Relaxed surfaces of AgAlZn2S4 (I-42m)

Miller indices refer to the conventional cell with roughly a = 5.6 Å, c = 10.6 Å. A slab's termination, or an adsorbate's site, needn't be the most stable one. Unless it was free, the lattice is the bulk crystal's, which may come from another functional.

A (101) slab (4 Ag, 4 Al, 16 S and 8 Zn atoms), relaxed in r2SCAN:
32
Lattice="5.5377 0 0 0 11.987 0 0 0 24.2226" pbc="T T F"
S 1.364 4.275 7.85
S 3.899 9.936 7.79
Ag 5.518 11.614 7.953
Zn 2.558 2.822 8.935
Zn 5.196 8.426 8.944
S 4.158 6.435 9.04
S 1.679 0.639 9.21
Al 0.099 4.804 9.553
Al 2.836 10.701 9.614
S 4.431 2.933 10.178
S 1.535 8.908 10.155
Zn 2.791 6.963 10.835
Zn 0.056 1.049 10.921
S 4.111 11.296 11.405
S 1.237 5.363 11.451
Ag 2.83 3.514 12.039
Ag 0.062 9.351 12.184
S 1.342 1.568 12.818
S 4.006 7.501 12.771
Zn 2.825 11.815 13.302
Zn 0.023 5.901 13.387
S 1.662 9.932 14.045
S 4.304 3.956 14.067
Al 0.068 2.164 14.608
Al 2.868 8.06 14.67
S 4.448 0.238 15.012
S 1.389 6.429 15.182
Zn 2.427 4.438 15.279
Zn 5.327 10.042 15.287
Ag 2.75 1.251 16.27
S 1.13 2.929 16.432
S 4.133 8.589 16.373

A (101) slab with CO added as an adsorbate (8 Ag, 8 Al, 1 C, 1 O, 32 S and 16 Zn atoms), relaxed in r2SCAN with the first 34 atoms held:
66
Lattice="11.0753 0 0 0 11.987 0 0 0 24.2226" pbc="T T F"
S 3.899 9.936 6.54
S 9.437 9.936 6.54
S 1.364 4.275 6.6
S 6.902 4.275 6.6
Ag 5.518 11.614 6.703
Ag 11.056 11.614 6.703
Zn 2.558 2.822 7.685
Zn 8.096 2.822 7.685
Zn 5.196 8.426 7.694
Zn 10.733 8.426 7.694
S 4.158 6.435 7.79
S 9.696 6.435 7.79
S 1.679 0.639 7.96
S 7.217 0.639 7.96
Al 0.099 4.804 8.303
Al 5.637 4.804 8.303
Al 2.836 10.701 8.364
Al 8.374 10.701 8.364
S 4.431 2.933 8.928
S 9.968 2.933 8.928
S 1.535 8.908 8.905
S 7.073 8.908 8.905
Zn 2.791 6.963 9.585
Zn 8.329 6.963 9.585
Zn 0.056 1.049 9.671
Zn 5.594 1.049 9.671
S 1.237 5.363 10.201
S 6.774 5.363 10.201
S 4.111 11.296 10.155
S 9.648 11.296 10.155
Ag 2.83 3.514 10.789
Ag 8.368 3.514 10.789
Ag 0.062 9.351 10.934
Ag 5.599 9.351 10.934
S 1.342 1.566 11.532
S 4.006 7.507 11.522
S 9.539 7.5 11.535
S 6.863 1.562 11.583
Zn 2.818 11.832 12.038
Zn 8.351 11.81 12.043
Zn 5.575 5.92 12.134
Zn 0.03 5.898 12.151
S 9.864 3.944 12.842
S 4.339 3.977 12.776
S 1.663 9.929 12.792
S 7.178 9.951 12.813
Al 0.103 2.142 13.341
Al 5.575 2.173 13.366
Al 2.871 8.055 13.424
Al 8.388 8.073 13.428
S 9.986 0.237 13.748
S 4.304 0.342 13.808
S 1.428 6.384 13.945
S 6.928 6.429 13.943
Zn 2.476 4.384 14.004
Zn 7.969 4.433 14.027
Zn 10.845 10.042 13.998
Zn 5.257 10.191 13.985
Ag 8.283 1.251 14.995
S 1.339 2.737 15.088
S 9.68 8.592 15.118
S 4.138 8.674 15.1
S 6.666 2.927 15.182
Ag 2.422 0.56 15.484
C 2.074 11.048 16.861
O 1.886 10.312 17.693

A (101) slab (8 Ag, 8 Al, 32 S and 16 Zn atoms), relaxed in r2SCAN with the first 34 atoms held:
64
Lattice="11.0753 0 0 0 11.987 0 0 0 24.2226" pbc="T T F"
S 3.899 9.936 6.54
S 9.437 9.936 6.54
S 1.364 4.275 6.6
S 6.902 4.275 6.6
Ag 5.518 11.614 6.703
Ag 11.056 11.614 6.703
Zn 2.558 2.822 7.685
Zn 8.096 2.822 7.685
Zn 5.196 8.426 7.694
Zn 10.733 8.426 7.694
S 4.158 6.435 7.79
S 9.696 6.435 7.79
S 1.679 0.639 7.96
S 7.217 0.639 7.96
Al 0.099 4.804 8.303
Al 5.637 4.804 8.303
Al 2.836 10.701 8.364
Al 8.374 10.701 8.364
S 4.431 2.933 8.928
S 9.968 2.933 8.928
S 1.535 8.908 8.905
S 7.073 8.908 8.905
Zn 2.791 6.963 9.585
Zn 8.329 6.963 9.585
Zn 0.056 1.049 9.671
Zn 5.594 1.049 9.671
S 1.237 5.363 10.201
S 6.774 5.363 10.201
S 4.111 11.296 10.155
S 9.648 11.296 10.155
Ag 2.83 3.514 10.789
Ag 8.368 3.514 10.789
Ag 0.062 9.351 10.934
Ag 5.599 9.351 10.934
S 4.005 7.501 11.521
S 9.543 7.501 11.522
S 1.343 1.567 11.568
S 6.88 1.567 11.567
Zn 0.023 5.9 12.137
Zn 5.56 5.901 12.137
Zn 2.826 11.814 12.053
Zn 8.363 11.815 12.053
S 4.303 3.957 12.818
S 9.843 3.955 12.819
S 1.661 9.932 12.796
S 7.2 9.931 12.795
Al 0.069 2.163 13.359
Al 5.605 2.164 13.357
Al 2.868 8.06 13.42
Al 8.405 8.059 13.42
S 4.447 0.239 13.764
S 9.987 0.236 13.762
S 1.389 6.429 13.933
S 6.926 6.428 13.934
Zn 2.427 4.439 14.031
Zn 7.965 4.437 14.029
Zn 5.326 10.042 14.037
Zn 10.863 10.039 14.037
Ag 2.75 1.249 15.027
Ag 8.288 1.248 15.019
S 4.135 8.586 15.122
S 9.669 8.586 15.123
S 1.131 2.929 15.184
S 6.669 2.926 15.181

A (101) slab (8 Ag, 8 Al, 32 S and 16 Zn atoms), relaxed in HSE06+D4 with the first 34 atoms held:
64
Lattice="11.0753 0 0 0 11.987 0 0 0 24.2226" pbc="T T F"
S 3.899 9.936 6.54
S 9.437 9.936 6.54
S 1.364 4.275 6.6
S 6.902 4.275 6.6
Ag 5.518 11.614 6.703
Ag 11.056 11.614 6.703
Zn 2.558 2.822 7.685
Zn 8.096 2.822 7.685
Zn 5.196 8.426 7.694
Zn 10.733 8.426 7.694
S 4.158 6.435 7.79
S 9.696 6.435 7.79
S 1.679 0.639 7.96
S 7.217 0.639 7.96
Al 0.099 4.804 8.303
Al 5.637 4.804 8.303
Al 2.836 10.701 8.364
Al 8.374 10.701 8.364
S 4.431 2.933 8.928
S 9.968 2.933 8.928
S 1.535 8.908 8.905
S 7.073 8.908 8.905
Zn 2.791 6.963 9.585
Zn 8.329 6.963 9.585
Zn 0.056 1.049 9.671
Zn 5.594 1.049 9.671
S 1.237 5.363 10.201
S 6.774 5.363 10.201
S 4.111 11.296 10.155
S 9.648 11.296 10.155
Ag 2.83 3.514 10.789
Ag 8.368 3.514 10.789
Ag 0.062 9.351 10.934
Ag 5.599 9.351 10.934
S 4.005 7.512 11.512
S 9.543 7.512 11.512
S 1.346 1.578 11.555
S 6.883 1.578 11.555
Zn 2.82 11.821 12.037
Zn 8.357 11.821 12.037
Zn 0.017 5.908 12.126
Zn 5.554 5.908 12.126
S 4.306 3.957 12.796
S 9.844 3.957 12.796
S 1.665 9.933 12.775
S 7.203 9.933 12.775
Al 0.065 2.168 13.33
Al 5.603 2.168 13.33
Al 2.863 8.065 13.398
Al 8.401 8.065 13.398
S 4.451 0.247 13.733
S 9.989 0.247 13.733
S 1.387 6.442 13.914
S 6.925 6.442 13.914
Zn 2.431 4.45 14.009
Zn 7.968 4.45 14.009
Zn 5.33 10.049 14.02
Zn 10.867 10.049 14.02
Ag 2.749 1.244 15
Ag 8.286 1.244 15
S 1.13 2.927 15.146
S 6.668 2.927 15.146
S 4.13 8.586 15.096
S 9.667 8.586 15.096

A (101) slab with CO added as an adsorbate (8 Ag, 8 Al, 1 C, 1 O, 32 S and 16 Zn atoms), relaxed in HSE06+D4 with the first 34 atoms held:
66
Lattice="11.0753 0 0 0 11.987 0 0 0 24.2226" pbc="T T F"
S 3.899 9.936 6.54
S 9.437 9.936 6.54
S 1.364 4.275 6.6
S 6.902 4.275 6.6
Ag 5.518 11.614 6.703
Ag 11.056 11.614 6.703
Zn 2.558 2.822 7.685
Zn 8.096 2.822 7.685
Zn 5.196 8.426 7.694
Zn 10.733 8.426 7.694
S 4.158 6.435 7.79
S 9.696 6.435 7.79
S 1.679 0.639 7.96
S 7.217 0.639 7.96
Al 0.099 4.804 8.303
Al 5.637 4.804 8.303
Al 2.836 10.701 8.364
Al 8.374 10.701 8.364
S 4.431 2.933 8.928
S 9.968 2.933 8.928
S 1.535 8.908 8.905
S 7.073 8.908 8.905
Zn 2.791 6.963 9.585
Zn 8.329 6.963 9.585
Zn 0.056 1.049 9.671
Zn 5.594 1.049 9.671
S 1.237 5.363 10.201
S 6.774 5.363 10.201
S 4.111 11.296 10.155
S 9.648 11.296 10.155
Ag 2.83 3.514 10.789
Ag 8.368 3.514 10.789
Ag 0.062 9.351 10.934
Ag 5.599 9.351 10.934
S 1.344 1.584 11.516
S 4.004 7.524 11.507
S 9.539 7.515 11.519
S 6.867 1.579 11.563
Zn 2.811 11.846 12.016
Zn 8.344 11.825 12.019
Zn 0.025 5.911 12.135
Zn 5.567 5.933 12.116
S 4.341 3.984 12.748
S 9.866 3.952 12.809
S 1.667 9.94 12.765
S 7.186 9.957 12.782
Al 0.098 2.158 13.304
Al 5.575 2.187 13.326
Al 2.867 8.071 13.392
Al 8.385 8.084 13.395
S 9.989 0.258 13.707
S 4.32 0.356 13.763
S 1.428 6.411 13.918
S 6.928 6.451 13.915
Zn 2.48 4.406 13.984
Zn 7.973 4.452 14
Zn 10.841 10.057 13.965
Zn 5.267 10.202 13.96
Ag 8.283 1.244 14.979
S 1.321 2.755 15.048
S 6.665 2.928 15.135
S 9.674 8.595 15.08
S 4.135 8.677 15.063
Ag 2.438 0.596 15.413
C 2.057 11.023 16.761
O 1.837 10.254 17.544
